Relaxed crystal structures

FeAu3 (P4/mmm), relaxed in r2SCAN:
{"group": "P4/mmm", "cell": {"a": 3.925, "c": 4.307}, "sites": [["Fe", "1a", 0, 0, 0], ["Au", "1c", 0.5, 0.5, 0], ["Au", "2e", 0, 0.5, 0.5]]}

YFe3 (Pm-3m), relaxed in r2SCAN:
{"group": "Pm-3m", "cell": {"a": 3.978}, "sites": [["Y", "1a", 0, 0, 0], ["Fe", "3c", 0, 0.5, 0.5]]}

MnGa3 (Pm-3m), relaxed in r2SCAN:
{"group": "Pm-3m", "cell": {"a": 3.978}, "sites": [["Mn", "1a", 0, 0, 0], ["Ga", "3c", 0, 0.5, 0.5]]}

Fe3Bi (Pm-3m), relaxed in r2SCAN:
{"group": "Pm-3m", "cell": {"a": 3.947}, "sites": [["Bi", "1a", 0, 0, 0], ["Fe", "3c", 0, 0.5, 0.5]]}

Fe3Pb (Pm-3m), relaxed in r2SCAN:
{"group": "Pm-3m", "cell": {"a": 3.902}, "sites": [["Pb", "1a", 0, 0, 0], ["Fe", "3c", 0, 0.5, 0.5]]}
